Relaxed point defects in NaMoSSe (P-1)

Each is one defect in a periodic cell, named by the atoms that it adds and removes. Nearby atoms may have rearranged, and its site needn't be the most stable one. Unless it was free, the lattice is the bulk crystal's, which may come from another functional.

S in place of one Na atom (Mo16Na15S17Se16, charge -2, atomic moments summing to 0.8 μB), loosely relaxed in r2SCAN+rVV10:
64
Lattice="1.6235 -7.2918 -7.0109 -8.5897 -1.136 -7.0099 8.5626 5.028 -7.0057" pbc="T T T"
Mo -0.327 -4.772 -17.461
Mo 1.429 -0.994 -17.439
Se 1.565 -3.389 -16.09
Se -1.799 -3.271 -16.028
Se 5.167 -3.247 -16.037
S 3.325 -0.293 -15.976
S -3.551 -6.355 -15.874
S -0.026 -0.051 -15.802
Na 7.22 -2.28 -14.101
Na -1.869 -5.392 -14.048
Na -0.081 -2.163 -14.022
Na 3.409 -2.175 -14.007
Na -1.544 1.223 -13.997
Na 1.491 1.207 -14.038
S -0.15 -4.344 -12.293
S 3.293 1.771 -12.168
S -3.464 -4.212 -12.08
S 3.402 -4.112 -12.09
Se 1.599 -1.191 -11.949
Se -1.694 -1.088 -11.828
Se 5.15 -1.116 -11.787
S 0.009 2.058 -11.834
Se 8.398 -1.277 -11.745
Se -5.171 -7.28 -11.614
Mo -0.313 -6.033 -10.62
Mo -5.392 -3.683 -10.643
Mo 1.421 -3.634 -10.643
Mo -1.577 -3.537 -10.574
Mo 4.882 2.513 -10.575
Mo -3.284 -5.916 -10.461
Mo 5.259 -3.531 -10.523
Mo -3.662 0.129 -10.512
Mo 3.175 0.135 -10.462
Mo 0.176 0.233 -10.393
Mo 6.99 0.282 -10.392
Mo 1.911 2.631 -10.418
Se 6.767 3.878 -9.421
Se -6.801 -2.124 -9.291
S 1.587 -5.46 -9.203
Se -3.552 -2.286 -9.249
Se 3.292 -2.314 -9.209
Se -0.002 -2.211 -9.088
S 5.061 0.81 -8.955
S -1.693 -5.175 -8.87
S -1.804 0.71 -8.946
S 1.748 0.942 -8.745
Na 0.103 -4.605 -6.997
Na 3.131 -4.638 -7.039
Na -3.48 -4.217 -7.016
Na -1.81 -1.225 -7.029
Na 1.683 -1.24 -7.016
Na 5.096 -1.132 -7.013
Na -0.012 1.946 -7.014
Na 3.465 1.99 -6.985
Na -5.622 -1.125 -6.932
S 1.624 -3.349 -5.233
S 5.148 2.953 -5.16
S -1.727 -3.108 -5.059
Se -3.57 -0.156 -4.999
Se 3.397 -0.132 -5.008
Se 0.033 -0.013 -4.948
Mo 0.168 -2.407 -3.596
Mo 1.925 1.371 -3.574
S -0.001 0.002 -0.005

S in place of one Mo atom (Mo15Na16S17Se16, charge +2, atomic moments summing to 1.7 μB), loosely relaxed in r2SCAN+rVV10:
64
Lattice="1.6235 -7.2918 -7.0109 -8.5897 -1.136 -7.0099 8.5626 5.028 -7.0057" pbc="T T T"
Mo -0.311 -4.805 -17.577
Mo 1.413 -0.978 -17.503
Se 1.552 -3.413 -16.233
Se 5.033 -3.388 -16.057
Se -1.764 -3.319 -16.117
S 3.256 -0.325 -16.046
S -3.552 -6.384 -15.884
S -0.054 -0.163 -15.837
Na -0.055 -2.26 -14.05
Na 10.074 -2.274 -14.063
Na 6.749 -2.246 -14.051
Na -1.822 -5.339 -13.979
Na 3.301 -2.231 -14.037
Na 1.639 0.846 -14.015
Na -5.146 -5.3 -13.935
Na -3.453 -2.314 -13.933
S 0.006 -4.332 -12.217
S 3.384 1.773 -12.205
S 3.367 -4.144 -12.043
S -0.005 1.998 -12.038
Se 8.436 -1.268 -11.942
Se 1.608 -1.239 -11.931
Se -1.712 -1.136 -11.866
Se -5.236 -7.373 -11.826
S -3.485 -4.335 -11.832
Se 5.127 -1.147 -11.836
Mo -1.447 -3.46 -10.556
S -3.506 -6.378 -10.537
Mo 0.112 -5.952 -10.491
Mo 1.504 -3.561 -10.536
Mo 5.245 -3.571 -10.539
Mo -5.55 -3.519 -10.534
Mo 3.2 0.133 -10.505
Mo -3.617 0.17 -10.512
Mo 6.995 0.238 -10.485
Mo 0.153 0.255 -10.473
Mo 4.911 2.519 -10.532
Mo 1.888 2.581 -10.53
Se -3.521 -2.267 -9.235
Se 3.369 -2.237 -9.192
Se 6.814 3.92 -9.199
S -1.725 -5.304 -9.075
Se 0.027 -2.101 -9.064
Se -6.958 -2.087 -9.046
S 5.071 0.744 -8.999
S -1.779 0.751 -8.993
S 1.652 -5.2 -8.844
S 1.73 0.949 -8.83
Na -3.47 -4.272 -7.115
Na -1.786 -1.189 -7.061
Na 0.002 1.941 -7.062
Na -0.169 -4.218 -7.024
Na -5.126 -1.164 -7.012
Na 1.742 -1.166 -7.029
Na 6.814 1.947 -7.034
Na 3.396 1.859 -6.942
S 1.585 -3.234 -5.205
S 5.101 2.935 -5.215
S -1.742 -3.033 -5.022
Se 0.041 -0.076 -4.901
Se 3.354 -0.1 -4.889
Se -3.436 -0.075 -4.817
Mo 0.133 -2.408 -3.516
Mo 1.678 1.404 -3.445

S in place of one Mo atom (Mo15Na16S17Se16, charge +4), loosely relaxed in r2SCAN+rVV10:
64
Lattice="1.6235 -7.2918 -7.0109 -8.5897 -1.136 -7.0099 8.5626 5.028 -7.0057" pbc="T T T"
Mo -0.286 -4.795 -17.576
Mo 1.446 -0.956 -17.518
Se 1.569 -3.393 -16.239
Se 5.028 -3.415 -16.061
Se -1.772 -3.322 -16.124
S 3.267 -0.291 -16.061
S -3.571 -6.411 -15.907
S -0.042 -0.159 -15.858
Na -0.049 -2.254 -14.065
Na 10.061 -2.267 -14.077
Na 6.753 -2.238 -14.06
Na -1.844 -5.327 -13.971
Na 3.295 -2.209 -14.033
Na 1.636 0.853 -14.013
Na -5.146 -5.302 -13.938
Na -3.466 -2.316 -13.916
S 0.003 -4.308 -12.225
S 3.393 1.787 -12.213
S 3.363 -4.132 -12.057
S -0.005 2.001 -12.045
Se 8.446 -1.261 -11.93
Se -1.702 -1.164 -11.864
Se 1.595 -1.207 -11.92
Se -5.227 -7.376 -11.81
S -3.476 -4.336 -11.758
Se 5.124 -1.156 -11.844
Mo 5.242 -3.589 -10.555
Mo 1.502 -3.527 -10.552
S -3.503 -6.404 -10.502
Mo 0.081 -5.93 -10.504
Mo -5.549 -3.515 -10.521
Mo -1.431 -3.467 -10.542
Mo 3.219 0.147 -10.51
Mo -3.551 0.199 -10.502
Mo 6.984 0.251 -10.493
Mo 4.92 2.52 -10.542
Mo 1.897 2.583 -10.542
Mo 0.128 0.287 -10.449
Se -3.502 -2.246 -9.239
Se 3.382 -2.232 -9.204
Se 6.812 3.93 -9.214
S -1.752 -5.285 -9.093
Se -6.969 -2.09 -9.068
Se 0.022 -2.107 -9.067
S -1.768 0.788 -8.954
S 5.08 0.751 -8.994
S 1.609 -5.173 -8.842
S 1.738 0.939 -8.837
Na -3.463 -4.25 -7.111
Na -1.781 -1.171 -7.05
Na 0.023 1.97 -7.062
Na -0.185 -4.217 -6.998
Na -5.126 -1.166 -7.014
Na 1.75 -1.152 -7.027
Na 6.824 1.946 -7.048
Na 3.408 1.848 -6.921
S 1.597 -3.206 -5.211
S 5.132 2.954 -5.214
S -1.741 -3.027 -5.035
Se 0.042 -0.054 -4.9
Se 3.345 -0.087 -4.856
Se -3.446 -0.067 -4.781
Mo 0.134 -2.388 -3.536
Mo 1.612 1.444 -3.443

S in place of one Mo atom (Mo15Na16S17Se16, charge -2), loosely relaxed in r2SCAN+rVV10:
64
Lattice="1.6235 -7.2918 -7.0109 -8.5897 -1.136 -7.0099 8.5626 5.028 -7.0057" pbc="T T T"
Mo -0.323 -4.806 -17.553
Mo 1.419 -0.988 -17.509
Se 1.56 -3.416 -16.231
Se -1.761 -3.313 -16.064
Se 5.049 -3.349 -16.111
S 3.155 -0.278 -15.949
S -3.49 -6.308 -15.827
S -0.057 -0.173 -15.829
Na 3.338 -2.25 -14.117
Na 6.698 -2.242 -14.084
Na 5.023 0.721 -14.14
Na -0.062 -2.261 -14.048
Na 10.135 -2.242 -13.972
Na 1.602 0.854 -14.004
Na -5.225 -5.401 -13.945
Na -1.93 -5.384 -13.841
S -0.074 -4.355 -12.229
S 3.349 1.725 -12.201
S 3.393 -4.139 -12.049
S -3.698 -3.993 -12.038
S -0.027 1.955 -12.03
Se -5.251 -7.371 -11.933
Se 1.604 -1.282 -11.946
Se 8.401 -1.301 -11.885
Se -1.741 -1.176 -11.833
Se 5.113 -1.15 -11.812
S -2.549 -5.723 -10.753
Mo 1.468 -3.64 -10.569
Mo -0.223 -6.024 -10.524
Mo -5.529 -3.566 -10.543
Mo -1.565 -3.55 -10.542
Mo 5.267 -3.544 -10.527
Mo -3.676 0.119 -10.498
Mo 3.158 0.106 -10.484
Mo 0.135 0.205 -10.476
Mo 4.876 2.463 -10.539
Mo 1.872 2.592 -10.543
Mo 6.973 0.22 -10.447
Se -3.565 -2.294 -9.216
Se 3.316 -2.291 -9.189
Se 6.743 3.886 -9.198
Se 0.027 -2.158 -9.122
Se -6.923 -2.082 -9.059
S 1.631 -5.381 -9.003
S -1.8 0.733 -8.988
S 5.036 0.729 -8.976
S 1.679 0.963 -8.828
S -1.424 -5.061 -8.589
Na -1.717 -1.321 -7.168
Na -5.216 -1.146 -6.969
Na 1.692 -1.137 -7.029
Na 5.08 -1.103 -7.02
Na -0.062 1.907 -7.047
Na 3.39 1.964 -7.042
Na 6.81 1.953 -7.023
Na 0.031 -4.248 -6.758
S 1.603 -3.196 -5.173
S 5.097 2.9 -5.193
Se -3.263 -0.378 -5.142
S -1.763 -3.083 -4.997
Se 3.295 -0.086 -4.92
Se 0.049 0.01 -4.814
Mo 0.126 -2.399 -3.499
Mo 1.907 1.422 -3.458

S in place of one Mo atom (Mo15Na16S17Se16, charge -4), relaxed in r2SCAN+rVV10:
64
Lattice="1.6235 -7.2918 -7.0109 -8.5897 -1.136 -7.0099 8.5626 5.028 -7.0057" pbc="T T T"
Mo -0.314 -4.787 -17.598
Mo 1.379 -1.033 -17.563
Se 1.547 -3.432 -16.236
Se -1.751 -3.288 -16.12
Se 5.02 -3.289 -16.11
S 3.158 -0.386 -16.021
S -0.043 -0.152 -15.885
S -3.34 -6.335 -15.847
Na 6.779 -2.265 -14.151
Na -0.013 -2.142 -14.184
Na -3.411 -2.289 -14.026
Na 3.365 -2.271 -13.981
Na -1.781 0.751 -14.007
Na 1.609 0.857 -14.038
Na -1.712 -5.446 -13.876
Na -4.998 -5.282 -13.826
S -0.062 -4.044 -12.462
S 3.3 1.765 -12.192
S -0.006 1.989 -12.056
S -3.451 -4.176 -12.028
S 3.357 -4.195 -11.975
Se 8.393 -1.295 -11.997
Se -5.281 -7.373 -11.905
Se 1.618 -1.257 -11.922
Se -1.692 -1.15 -11.849
Se 5.1 -1.143 -11.843
Mo -5.43 -3.709 -10.629
Mo -3.603 0.127 -10.559
Mo 4.882 2.519 -10.559
Mo -3.572 -5.932 -10.514
Mo -1.564 -3.639 -10.548
Mo 1.371 -3.642 -10.491
Mo 5.279 -3.561 -10.544
Mo 3.161 0.133 -10.489
Mo 0.164 0.243 -10.487
Mo 6.981 0.223 -10.501
Mo 1.858 2.604 -10.539
S -0.073 -5.411 -10.089
Se -3.518 -2.269 -9.26
Se 3.307 -2.244 -9.217
Se -6.824 -2.173 -9.126
Se -0.068 -2.107 -9.071
Se 6.772 3.727 -9.109
S 5.046 0.74 -9.015
S -1.753 0.757 -9.023
S 1.692 0.982 -8.82
S -2.258 -5.138 -8.747
S 2.182 -5.138 -8.726
Na -0.05 -4.367 -7.317
Na 1.678 -1.186 -6.999
Na -5.207 -1.125 -7.027
Na 3.391 1.917 -7.004
Na -3.516 -4.042 -6.859
Na -1.718 -1.065 -6.885
Na 0.001 1.878 -6.9
S 1.564 -3.313 -5.262
S 5.09 2.931 -5.24
S -1.74 -3.042 -5.032
Se 3.422 -0.168 -4.998
Se -3.573 -0.184 -4.947
Se 0.115 -0.067 -4.839
Mo 0.151 -2.419 -3.562
Mo 2.087 1.329 -3.431
Na -0.088 0.002 -0.204

S in place of one Mo atom (Mo15Na16S17Se16, charge +3, atomic moments summing to 0.9 μB), loosely relaxed in r2SCAN+rVV10:
64
Lattice="1.6235 -7.2918 -7.0109 -8.5897 -1.136 -7.0099 8.5626 5.028 -7.0057" pbc="T T T"
Mo -0.306 -4.792 -17.575
Mo 1.422 -0.977 -17.503
Se 1.559 -3.409 -16.231
Se 5.032 -3.424 -16.065
Se -1.771 -3.313 -16.114
S 3.258 -0.316 -16.05
S -3.571 -6.395 -15.907
S -0.05 -0.156 -15.843
Na -0.044 -2.252 -14.054
Na 10.064 -2.254 -14.084
Na 6.748 -2.241 -14.06
Na -1.841 -5.329 -13.974
Na 3.298 -2.216 -14.028
Na 1.637 0.86 -14.018
Na -5.146 -5.3 -13.941
Na -3.457 -2.309 -13.916
S -0.001 -4.318 -12.224
S 3.396 1.799 -12.216
S -0.019 2.005 -12.052
S 3.36 -4.133 -12.047
Se 8.437 -1.265 -11.943
Se 1.606 -1.194 -11.914
Se -1.697 -1.139 -11.859
Se -5.232 -7.374 -11.807
S -3.47 -4.349 -11.768
Se 5.125 -1.137 -11.84
Mo -1.448 -3.457 -10.551
S -3.503 -6.395 -10.515
Mo 0.115 -5.946 -10.505
Mo 5.244 -3.569 -10.544
Mo -5.538 -3.508 -10.525
Mo 1.492 -3.532 -10.547
Mo -3.581 0.19 -10.507
Mo 3.224 0.168 -10.5
Mo 7.001 0.245 -10.489
Mo 4.934 2.518 -10.548
Mo 1.88 2.573 -10.546
Mo 0.117 0.295 -10.447
Se -3.508 -2.25 -9.234
Se 3.372 -2.219 -9.2
Se 6.819 3.926 -9.209
S -1.725 -5.292 -9.096
Se -6.965 -2.073 -9.054
Se 0.019 -2.078 -9.074
S 5.089 0.749 -8.994
S -1.788 0.784 -8.96
S 1.631 -5.162 -8.847
S 1.729 0.94 -8.83
Na -3.466 -4.259 -7.122
Na -1.784 -1.176 -7.052
Na 0.014 1.956 -7.05
Na -0.17 -4.202 -7.016
Na -5.126 -1.153 -7.023
Na 1.752 -1.164 -7.02
Na 6.817 1.954 -7.043
Na 3.399 1.854 -6.925
S 1.603 -3.232 -5.202
S 5.111 2.948 -5.213
S -1.725 -3.033 -5.035
Se 0.046 -0.075 -4.91
Se 3.363 -0.083 -4.875
Se -3.441 -0.072 -4.799
Mo 0.145 -2.401 -3.524
Mo 1.62 1.413 -3.453

S in place of one Mo atom (Mo15Na16S17Se16, charge +1, atomic moments summing to 2.6 μB), loosely relaxed in r2SCAN+rVV10:
64
Lattice="1.6235 -7.2918 -7.0109 -8.5897 -1.136 -7.0099 8.5626 5.028 -7.0057" pbc="T T T"
Mo -0.316 -4.779 -17.563
Mo 1.398 -0.973 -17.499
Se 1.551 -3.409 -16.221
Se 5.023 -3.392 -16.058
Se -1.746 -3.267 -16.101
S 3.247 -0.338 -16.044
S -3.479 -6.309 -15.836
S -0.06 -0.135 -15.834
Na -5.178 -5.31 -13.963
Na -1.802 -5.326 -13.965
Na -0.057 -2.252 -14.031
Na 6.733 -2.252 -14.044
Na 3.308 -2.237 -14.028
Na 1.63 0.843 -14.003
Na -3.45 -2.33 -13.941
S -0.029 -4.342 -12.206
S 3.37 1.772 -12.209
S 3.412 -4.136 -12.031
S -0.016 1.995 -12.034
Se 1.612 -1.253 -11.932
Se 8.427 -1.253 -11.948
Se -5.274 -7.377 -11.837
S -3.492 -4.355 -11.827
Se -1.716 -1.139 -11.848
Se 5.134 -1.125 -11.832
S -3.537 -6.383 -10.542
Mo -0.028 -5.968 -10.485
Mo 1.503 -3.601 -10.541
Mo -5.552 -3.533 -10.54
Mo -1.466 -3.459 -10.534
Mo 5.284 -3.53 -10.529
Mo -3.651 0.145 -10.506
Mo 3.189 0.131 -10.506
Mo 0.159 0.245 -10.476
Mo 6.994 0.256 -10.483
Mo 4.899 2.518 -10.539
Mo 1.875 2.582 -10.533
Se -3.533 -2.27 -9.222
Se 3.364 -2.247 -9.192
Se 6.786 3.912 -9.201
Se 0.048 -2.115 -9.071
S -1.778 -5.291 -9.041
Se -6.926 -2.09 -9.047
S 5.062 0.743 -9
S -1.779 0.762 -9.001
S 1.707 -5.313 -8.94
S 1.721 0.956 -8.83
Na -3.474 -4.256 -7.105
Na -0.118 -4.238 -7.085
Na -1.749 -1.162 -7.059
Na 8.437 4.999 -7.069
Na 1.724 -1.151 -7.017
Na -5.129 -1.143 -7.022
Na -0.004 1.944 -7.037
Na 6.795 1.936 -7.022
Na 3.394 1.858 -6.938
S 1.573 -3.238 -5.206
S 5.106 2.924 -5.204
S -1.735 -3.02 -5.029
Se 3.377 -0.13 -4.93
Se 0.065 -0.032 -4.893
Se -3.477 -0.106 -4.841
Mo 0.129 -2.385 -3.523
Mo 1.927 1.395 -3.463

S in place of one Mo atom (Mo15Na16S17Se16, charge -1, atomic moments summing to 0.9 μB), loosely relaxed in r2SCAN+rVV10:
64
Lattice="1.6235 -7.2918 -7.0109 -8.5897 -1.136 -7.0099 8.5626 5.028 -7.0057" pbc="T T T"
Na 1.591 -3.37 -20.946
Mo -0.331 -4.805 -17.57
Mo 1.42 -0.993 -17.518
Se 1.539 -3.414 -16.238
Se -1.764 -3.288 -16.11
Se 5.027 -3.416 -16.025
S 3.207 -0.304 -15.987
S -0.067 -0.18 -15.85
S -3.494 -6.316 -15.848
Na 3.314 -2.243 -14.113
Na 4.963 0.766 -14.073
Na -1.892 -5.294 -13.966
Na -0.077 -2.27 -14.045
Na 6.707 -2.288 -14.037
Na 1.611 0.827 -14.036
Na -5.157 -5.385 -13.893
S -0.058 -4.426 -12.22
S 3.321 1.769 -12.205
S 3.384 -4.146 -12.052
S -3.586 -4.003 -12.135
Se 1.592 -1.288 -11.954
S -0.027 1.96 -12.037
Se -5.226 -7.364 -11.875
Se 8.405 -1.289 -11.917
Se -1.732 -1.189 -11.827
Se 5.106 -1.14 -11.841
Mo 1.46 -3.654 -10.568
Mo -1.581 -3.614 -10.576
Mo -0.13 -6.046 -10.465
Mo -5.532 -3.563 -10.535
Mo 5.262 -3.546 -10.545
Mo -3.673 0.113 -10.513
Mo 3.151 0.117 -10.51
Mo 0.131 0.205 -10.492
Mo 6.969 0.24 -10.491
Mo 4.857 2.502 -10.542
Mo 1.854 2.595 -10.533
S -2.451 -5.915 -10.365
Se -3.556 -2.307 -9.232
Se 3.31 -2.284 -9.212
Se 6.749 3.893 -9.194
Se -0.018 -2.172 -9.148
Se -6.928 -2.092 -9.056
S 1.663 -5.358 -8.963
S -1.801 0.739 -9.001
S 5.038 0.743 -9.021
S 1.676 0.934 -8.837
S -1.517 -5.006 -8.604
Na -1.767 -1.241 -7.121
Na 1.692 -1.168 -7.051
Na 5.077 -1.091 -7.057
Na -0.032 1.925 -7.074
Na -5.24 -1.127 -6.992
Na 3.378 1.898 -7.009
Na 6.821 1.945 -7.027
Na 0.016 -4.231 -6.78
S 1.612 -3.2 -5.182
S 5.095 2.887 -5.207
Se -3.393 -0.2 -5.075
S -1.759 -3.025 -5.019
Se 3.305 -0.105 -4.931
Se 0.05 -0.005 -4.831
Mo 0.127 -2.4 -3.511
Mo 1.902 1.409 -3.468

S in place of one Mo atom (Mo15Na16S17Se16, charge -3, atomic moments summing to 0.9 μB), loosely relaxed in r2SCAN+rVV10:
64
Lattice="1.6235 -7.2918 -7.0109 -8.5897 -1.136 -7.0099 8.5626 5.028 -7.0057" pbc="T T T"
Mo -0.317 -4.787 -17.592
Mo 1.362 -1.033 -17.567
Se 1.541 -3.433 -16.236
Se -1.748 -3.287 -16.116
Se 5.023 -3.294 -16.106
S 3.151 -0.395 -16.029
S -3.346 -6.341 -15.854
S -0.048 -0.154 -15.883
Na 6.785 -2.261 -14.159
Na -0.012 -2.145 -14.176
Na -3.41 -2.289 -14.025
Na 3.367 -2.268 -13.986
Na -1.783 0.757 -14.012
Na 1.608 0.851 -14.032
Na -1.709 -5.447 -13.887
Na -5 -5.283 -13.834
S -0.059 -4.057 -12.456
S 3.296 1.775 -12.19
S -0.01 1.994 -12.055
S -3.45 -4.179 -12.026
S 3.372 -4.182 -11.975
Se 8.386 -1.291 -11.993
Se -5.291 -7.371 -11.899
Se 1.623 -1.259 -11.924
Se -1.687 -1.143 -11.847
Se 5.102 -1.14 -11.839
Mo -5.434 -3.692 -10.62
Mo -3.603 0.125 -10.565
Mo 4.885 2.515 -10.553
Mo -3.558 -5.967 -10.505
Mo -1.548 -3.609 -10.538
Mo 1.376 -3.641 -10.497
Mo 5.283 -3.554 -10.54
Mo 3.162 0.135 -10.494
Mo 0.161 0.242 -10.497
Mo 6.976 0.227 -10.499
Mo 1.851 2.604 -10.534
S -0.08 -5.413 -10.089
Se -3.529 -2.279 -9.278
Se 3.314 -2.248 -9.22
Se -6.827 -2.183 -9.121
Se -0.051 -2.118 -9.078
Se 6.776 3.73 -9.121
S -1.757 0.749 -9.025
S 5.042 0.737 -9.012
S 1.691 0.973 -8.82
S 2.179 -5.153 -8.738
S -2.265 -5.118 -8.748
Na -0.046 -4.367 -7.308
Na 1.681 -1.184 -7
Na -5.21 -1.123 -7.021
Na 3.396 1.918 -7.007
Na -1.713 -1.062 -6.881
Na 0.005 1.881 -6.907
Na -3.521 -4.044 -6.85
S 1.567 -3.306 -5.263
S 5.093 2.935 -5.238
S -1.736 -3.04 -5.033
Se 3.42 -0.168 -4.999
Se -3.571 -0.182 -4.936
Se 0.117 -0.065 -4.838
Mo 0.154 -2.419 -3.558
Mo 2.073 1.331 -3.443
Na -0.093 -0.005 -0.194

One Na vacancy (Mo32Na31S32Se32, charge -1), relaxed in r2SCAN+rVV10:
127
Lattice="-11.9344 1.1299 7.0075 6.7436 -12.3158 -0.0037 3.4966 2.2679 14.0182" pbc="T T T"
Na 5.118 -9.349 0.002
Na 3.372 -6.159 -0.002
S 3.416 -8.054 1.989
S 0.039 -1.85 2.008
Se 5.028 -11.315 2.11
Se 1.629 -5.136 2.077
Mo 6.579 -9.914 3.538
Mo 1.452 -7.54 3.46
Mo -1.553 -7.428 3.479
Mo -3.636 -3.759 3.524
Mo 3.201 -3.753 3.521
Mo 0.196 -3.622 3.547
Mo -1.907 -1.378 3.483
Mo -4.923 -1.267 3.501
Mo 3.579 -9.798 3.552
Se -3.506 -6.182 4.813
Se 3.333 -6.164 4.81
Se -6.896 -0.005 4.809
Se -0.033 -0.003 4.843
Se 0.016 -6.035 4.919
Se -3.357 0.13 4.943
S 1.615 -9.294 5.01
S -1.75 -3.142 5.03
S -1.729 -9.079 5.175
S 5.118 -9.06 5.21
S -5.098 -2.917 5.204
S 1.748 -2.914 5.206
Na -1.957 -11.173 7.033
Na -3.529 -8.229 6.999
Na -0.059 -8.113 6.997
Na 3.378 -8.105 7.005
Na -5.144 -5.047 7.008
Na -1.736 -5.05 7.005
Na 1.691 -5.034 7.002
Na 5.121 -5.024 7.007
Na -3.413 -1.951 7.011
Na 0.01 -1.954 7.01
Na -6.845 -1.938 7.005
Na 3.435 -1.949 7.006
Na -5.137 1.128 7.004
Na -1.683 1.13 7.009
Na 1.749 1.134 7.009
S -5.183 -7.145 8.832
S 1.645 -7.143 8.815
S -8.562 -0.976 8.831
S -1.727 -0.985 8.814
S -1.696 -6.925 9.001
S 5.15 -6.912 8.99
S -5.062 -0.754 9.002
S 1.776 -0.765 8.974
Se -0.108 -10.182 9.089
Se 6.741 -10.179 9.068
Se -3.466 -4.025 9.093
Se 3.376 -4.027 9.082
Se 3.43 -10.045 9.198
Se -6.775 -3.883 9.205
Se 0.059 -3.89 9.198
Se -3.405 -10.033 9.26
Mo 1.479 -8.785 10.523
Mo 8.322 -8.789 10.504
Mo 5.314 -8.669 10.539
Mo -3.633 -6.411 10.485
Mo 3.204 -6.411 10.468
Mo -6.641 -6.294 10.506
Mo 0.199 -6.294 10.5
Mo -1.891 -2.624 10.521
Mo 4.949 -2.624 10.516
Mo 1.941 -2.508 10.536
Mo -0.165 -0.25 10.458
Mo -7.006 -0.249 10.482
Mo -10.014 -0.13 10.517
Mo -3.171 -0.134 10.499
Mo -1.527 -8.668 10.564
Mo -4.896 -2.507 10.554
Se -1.751 -5.028 11.823
Se 5.083 -5.036 11.816
Se -5.122 1.127 11.823
Se 1.713 1.114 11.762
Se -5.068 -4.891 11.94
Se 1.773 -4.894 11.928
Se -1.584 1.264 11.933
S -3.468 -8.154 12.048
S 3.37 -8.164 12.019
S -6.842 -2.006 12.032
S 0.004 -1.994 12.02
Se -8.433 1.261 11.954
S 0.035 -7.934 12.208
S 6.87 -7.942 12.19
S -3.338 -1.776 12.207
S 3.49 -1.773 12.19
Na -0.009 -10.049 14.013
Na 3.444 -10.047 14.017
Na -5.128 -6.97 14.015
Na -1.703 -6.964 14.011
Na 1.721 -6.968 14.01
Na 5.155 -6.98 14.016
Na -3.384 -3.884 14.02
Na 0.045 -3.869 14.017
Na 3.452 -3.872 14.014
Na -5.07 -0.813 14.017
Na -1.633 -0.806 14.024
Na 1.838 -0.688 14.026
Na 0.262 2.257 13.99
S -3.44 -6.004 15.815
S 3.406 -6.002 15.817
S -6.81 0.142 15.812
S 0.037 0.16 15.847
S 0.058 -5.777 15.992
S -3.306 0.375 16.011
Se 1.665 -9.049 16.079
Se -1.708 -2.884 16.102
Se -1.659 -8.915 16.178
Se 5.204 -8.914 16.212
Se -5.025 -2.754 16.212
Se 1.814 -2.737 16.209
Mo 3.231 -7.651 17.521
Mo 0.216 -7.541 17.538
Mo -1.888 -5.296 17.475
Mo -4.893 -5.165 17.5
Mo -5.271 0.879 17.47
Mo -8.271 0.996 17.484
Mo -3.144 -1.378 17.562
Se -3.321 -3.782 18.945
Se -6.719 2.396 18.911
S -1.73 -7.069 19.013
S -5.108 -0.866 19.032
Na -6.806 0.427 21.016
